Relaxed point defects in Sr2Bi2O2S3 (C2/m)

Each is one defect in a periodic cell, named by the atoms that it adds and removes. Nearby atoms may have rearranged, and its site needn't be the most stable one. Unless it was free, the lattice is the bulk crystal's, which may come from another functional.

Ge in place of one Bi atom (Bi11GeO12S18Sr12, charge -1), loosely relaxed in r2SCAN:
54
Lattice="1.1853 5.9722 7.8759 -1.1853 5.9722 -7.8759 -13.1424 0 -0.067" pbc="T T T"
S -14.307 5.974 -7.938
Bi -5.956 5.971 -6.865
S -10.974 5.977 -5.64
O -13.755 3.991 -5.181
O -7.168 5.972 -5.157
O -13.755 7.953 -5.182
Sr -8.575 3.989 -4.845
Sr -2.008 5.972 -4.797
Sr -8.576 7.955 -4.845
Sr -12.351 4 -3.131
Sr -5.738 5.972 -3.104
Sr -12.352 7.943 -3.13
O -7.148 3.988 -2.786
O -7.148 7.956 -2.787
O -0.641 5.971 -2.701
S -9.895 1.992 -2.267
S -3.296 3.977 -2.307
S -3.301 7.976 -2.311
S -9.896 9.951 -2.265
S -9.905 5.97 -2.227
Ge -1.777 5.963 -1.284
Bi -1.805 2.062 -1.079
Bi -8.366 3.976 -1.089
Bi -8.366 7.968 -1.089
Bi -1.81 9.878 -1.082
S -13.099 3.949 -0.062
S -13.094 8.001 -0.06
S -6.552 1.996 -0.041
S -6.562 5.971 -0.036
S -6.555 9.945 -0.04
Bi -11.372 1.997 0.979
Bi -4.737 4.014 1.036
Bi -11.393 5.971 0.974
Bi -4.737 7.929 1.038
Bi -11.375 9.943 0.976
S -3.239 1.99 2.169
S -9.806 4.007 2.179
S -9.806 7.943 2.178
S -3.24 9.951 2.175
S -3.313 5.971 2.359
O -5.996 3.969 2.701
O -12.594 5.972 2.686
O -5.997 7.973 2.702
Sr -7.389 5.971 3.035
Sr -0.819 3.968 3.065
Sr -0.817 7.975 3.065
Sr -11.157 5.971 4.722
Sr -4.566 3.986 4.768
Sr -4.565 7.958 4.767
O 0.614 3.98 5.11
O -5.975 5.972 5.096
O 0.615 7.964 5.11
S -2.156 5.974 5.718
Bi -7.187 5.972 6.792

Ge in place of one Bi atom (Bi11GeO12S18Sr12, charge +1), loosely relaxed in r2SCAN:
54
Lattice="1.1853 5.9722 7.8759 -1.1853 5.9722 -7.8759 -13.1424 0 -0.067" pbc="T T T"
Bi -5.965 5.964 -6.794
S -11.024 5.73 -5.641
O -13.723 7.964 -5.24
O -7.188 5.977 -5.113
Sr -2.002 5.968 -4.962
Sr -8.557 3.971 -4.801
Sr -8.549 7.953 -4.781
Sr -12.374 4.003 -3.173
Sr -12.292 8.019 -3.215
Sr -5.734 5.968 -3.075
O -0.598 6.046 -2.879
O -7.111 3.976 -2.745
O -7.117 7.955 -2.747
S -9.906 2.01 -2.267
S -3.242 7.934 -2.327
S -9.9 5.988 -2.241
S -9.926 9.937 -2.248
S -3.084 4.581 -1.619
Ge -1.774 6.371 -1.596
Bi -8.362 3.992 -1.084
Bi -8.347 7.964 -1.065
Bi -1.819 10.041 -1.079
Bi -1.716 2.05 -0.969
S -0.028 0.056 -0.062
S -13.004 3.867 -0.086
S -0.556 7.492 -0.088
S -6.541 1.947 -0.014
S -6.57 5.986 0.01
S -6.541 9.956 -0.006
Bi -11.339 2.043 0.922
Bi -11.364 5.908 0.979
Bi -11.273 9.928 1.036
Bi -4.771 4.018 1.105
Bi -4.726 7.924 1.122
S -3.215 1.991 2.198
S -9.825 4.002 2.152
S -9.859 7.935 2.179
S -3.332 5.941 2.39
S -3.247 9.913 2.453
O -12.652 9.868 2.601
O -12.582 5.947 2.671
O -6.03 7.939 2.737
O -6.041 3.961 2.772
Sr -0.821 3.957 3.037
Sr -7.417 5.951 3.065
Sr -0.887 7.875 3.056
Sr -11.167 6.022 4.721
Sr -4.603 4.007 4.79
Sr -4.631 7.908 4.775
O 0.614 3.993 5.135
O -6.01 5.958 5.119
O 0.526 8.012 5.105
S -2.156 5.987 5.704
Bi -7.215 5.965 6.811

Ge in place of one Bi atom (Bi11GeO12S18Sr12, atomic moments summing to 0.7 μB), loosely relaxed in r2SCAN:
54
Lattice="1.1853 5.9722 7.8759 -1.1853 5.9722 -7.8759 -13.1424 0 -0.067" pbc="T T T"
Bi -5.944 5.972 -6.84
S -11.018 5.99 -5.701
O -13.767 3.976 -5.212
O -7.178 5.972 -5.161
O -13.775 7.975 -5.212
Sr -8.563 3.987 -4.852
Sr -8.567 7.957 -4.852
Sr -2.005 5.972 -4.828
Sr -12.323 3.972 -3.176
Sr -12.324 7.974 -3.178
Sr -5.74 5.972 -3.104
O -7.127 3.976 -2.795
O -0.56 5.973 -2.768
O -7.126 7.969 -2.796
S -9.901 1.993 -2.272
S -9.873 5.968 -2.276
S -9.899 9.949 -2.273
S -3.194 4.195 -2.15
S -3.189 7.743 -2.137
Ge -1.706 5.955 -1.389
Bi -1.782 2.03 -1.065
Bi -8.349 3.977 -1.105
Bi -8.35 7.966 -1.107
Bi -1.781 9.91 -1.059
S -6.522 1.977 -0.052
S -6.524 9.965 -0.054
S -0.032 4.031 -0.042
S -6.552 5.97 -0.037
S -0.009 7.944 -0.034
Bi -11.38 5.971 0.945
Bi -11.379 2.017 0.963
Bi -4.746 4.012 1.045
Bi -4.747 7.933 1.043
Bi -11.383 9.932 0.954
S -9.822 3.982 2.142
S -9.824 7.976 2.143
S -3.243 2.01 2.29
S -3.298 5.972 2.325
S -3.243 9.932 2.284
O -6.014 3.982 2.701
O -12.569 5.977 2.661
O -6.014 7.962 2.702
Sr -0.812 4 3.024
Sr -7.403 5.972 3.024
Sr -0.813 7.955 3.028
Sr -4.587 4.007 4.747
Sr -11.161 5.971 4.716
Sr -4.587 7.938 4.748
O 0.589 3.982 5.102
O -5.986 5.972 5.077
O 0.594 7.965 5.102
S -2.155 5.976 5.677
Bi -7.183 5.974 6.783
S 1.155 5.978 7.852
